Relaxed surfaces of InSb (Cmcm)

Miller indices refer to the conventional cell with roughly a = 6.1 Å, b = 6.4 Å, c = 18.0 Å. A slab's termination, or an adsorbate's site, needn't be the most stable one. Unless it was free, the lattice is the bulk crystal's, which may come from another functional.

A (001) slab with H added as an adsorbate (HIn12Sb12), relaxed in RPBE with the first 18 atoms held:
25
Lattice="4.3339 4.4023 0 -4.4718 4.4023 0 0 0 30.4976" pbc="T T F"
Sb -2.27 2.235 5.91
Sb 2.133 2.235 5.91
In -0.052 0.051 5.982
In -0.121 4.453 5.982
In -2.054 2.022 8.932
In -2.123 6.424 8.932
Sb -4.288 4.222 9.29
Sb 0.114 4.222 9.29
Sb -0.183 0.181 12.135
Sb -0.252 4.583 12.135
In -2.418 2.381 12.493
In 1.985 2.381 12.493
Sb -1.928 1.898 15.505
In -4.156 4.091 15.505
In 0.247 4.091 15.505
Sb -1.997 6.3 15.505
In -2.418 2.381 18.517
In 1.985 2.381 18.517
Sb -0.212 4.543 18.703
Sb -0.114 0.112 19.146
In -0.982 5.301 21.572
Sb -3.568 3.513 21.709
In -1.325 1.305 21.949
Sb 1.118 3.234 22.419
H 1.185 3.168 24.158

A (001) slab with H added as an adsorbate (HIn12Sb12), relaxed in RPBE with the first 18 atoms held:
25
Lattice="4.3339 4.4023 0 -4.4718 4.4023 0 0 0 30.4976" pbc="T T F"
Sb -2.27 2.235 5.91
Sb 2.133 2.235 5.91
In -0.052 0.051 5.982
In -0.121 4.453 5.982
In -2.054 2.022 8.932
In -2.123 6.424 8.932
Sb -4.288 4.222 9.29
Sb 0.114 4.222 9.29
Sb -0.183 0.181 12.135
Sb -0.252 4.583 12.135
In -2.418 2.381 12.493
In 1.985 2.381 12.493
Sb -1.928 1.898 15.505
In -4.156 4.091 15.505
In 0.247 4.091 15.505
Sb -1.997 6.3 15.505
In -2.418 2.381 18.517
In 1.985 2.381 18.517
Sb -0.168 0.165 18.91
Sb -0.239 4.57 18.933
In -2.066 2.045 21.705
Sb -4.344 4.285 21.747
Sb 0.024 4.321 21.777
In -2.215 6.526 22.427
H -2.254 6.55 24.209

A (001) slab with H added as an adsorbate (HIn12Sb12), relaxed in RPBE with the first 16 atoms held:
25
Lattice="4.3339 4.4023 0 -4.4718 4.4023 0 0 0 30.4976" pbc="T T F"
Sb -4.235 4.169 6.277
Sb 0.168 4.169 6.277
In -1.962 1.931 6.411
In -2.031 6.334 6.411
Sb -0.183 0.181 9.122
Sb -0.252 4.583 9.122
In -2.418 2.381 9.48
In 1.985 2.381 9.48
Sb -1.928 1.898 12.493
In -4.156 4.091 12.493
In 0.247 4.091 12.493
Sb -1.997 6.3 12.493
In -2.418 2.381 15.505
In 1.985 2.381 15.505
Sb -0.183 0.181 15.863
Sb -0.252 4.583 15.863
Sb -3.994 3.932 18.646
Sb 0.473 3.869 18.604
In -1.756 6.063 18.615
In -1.822 1.794 19.099
In -0.247 4.578 21.636
In -0.04 0.04 21.772
Sb -2.273 2.237 22.053
Sb 2.017 2.349 22.061
H -2.291 6.59 23.782

A (001) slab with OH added as an adsorbate (HIn12OSb12), relaxed in RPBE with the first 18 atoms held:
26
Lattice="4.3339 4.4023 0 -4.4718 4.4023 0 0 0 30.4976" pbc="T T F"
Sb -2.27 2.235 5.91
Sb 2.133 2.235 5.91
In -0.052 0.051 5.982
In -0.121 4.453 5.982
In -2.054 2.022 8.932
In -2.123 6.424 8.932
Sb -4.288 4.222 9.29
Sb 0.114 4.222 9.29
Sb -0.183 0.181 12.135
Sb -0.252 4.583 12.135
In -2.418 2.381 12.493
In 1.985 2.381 12.493
Sb -1.928 1.898 15.505
In -4.156 4.091 15.505
In 0.247 4.091 15.505
Sb -1.997 6.3 15.505
In -2.418 2.381 18.517
In 1.985 2.381 18.517
Sb -0.236 4.57 18.941
Sb 4.156 4.569 18.939
In -2.213 6.456 21.746
Sb 0.008 4.298 21.787
Sb -0.066 8.689 21.782
In 2.2 6.495 22.378
O -2.07 2.412 24.424
H 1.858 6.099 24.94

A (001) slab with OH added as an adsorbate (HIn12OSb12), relaxed in RPBE with the first 16 atoms held:
26
Lattice="4.3339 4.4023 0 -4.4718 4.4023 0 0 0 30.4976" pbc="T T F"
Sb -4.235 4.169 6.277
Sb 0.168 4.169 6.277
In -1.962 1.931 6.411
In -2.031 6.334 6.411
Sb -0.183 0.181 9.122
Sb -0.252 4.583 9.122
In -2.418 2.381 9.48
In 1.985 2.381 9.48
Sb -1.928 1.898 12.493
In -4.156 4.091 12.493
In 0.247 4.091 12.493
Sb -1.997 6.3 12.493
In -2.418 2.381 15.505
In 1.985 2.381 15.505
Sb -0.183 0.181 15.863
Sb -0.252 4.583 15.863
Sb -0.028 4.353 18.698
Sb -0.102 8.757 18.709
In -2.266 6.549 19.346
In 2.145 6.55 19.337
Sb -2.28 2.247 22.3
Sb 2.114 2.239 22.301
In -0.12 4.46 22.266
In 4.258 4.438 22.998
O -0.302 8.61 25.043
H 0.326 0.494 25.521

A (001) slab with OH added as an adsorbate (HIn12OSb12), relaxed in RPBE with the first 16 atoms held:
26
Lattice="4.3339 4.4023 0 -4.4718 4.4023 0 0 0 30.4976" pbc="T T F"
Sb -4.235 4.169 6.277
Sb 0.168 4.169 6.277
In -1.962 1.931 6.411
In -2.031 6.334 6.411
Sb -0.183 0.181 9.122
Sb -0.252 4.583 9.122
In -2.418 2.381 9.48
In 1.985 2.381 9.48
Sb -1.928 1.898 12.493
In -4.156 4.091 12.493
In 0.247 4.091 12.493
Sb -1.997 6.3 12.493
In -2.418 2.381 15.505
In 1.985 2.381 15.505
Sb -0.183 0.181 15.863
Sb -0.252 4.583 15.863
Sb -0.046 4.267 18.701
Sb -4.464 4.409 18.716
In -2.173 6.517 19.165
In 2.006 6.525 19.19
Sb -1.424 6.28 22.131
Sb 1.345 7.061 22.114
In 2.098 4.445 22.949
In 0.669 1.142 24.226
O 0.558 3.458 24.182
H -0.305 3.91 24.213
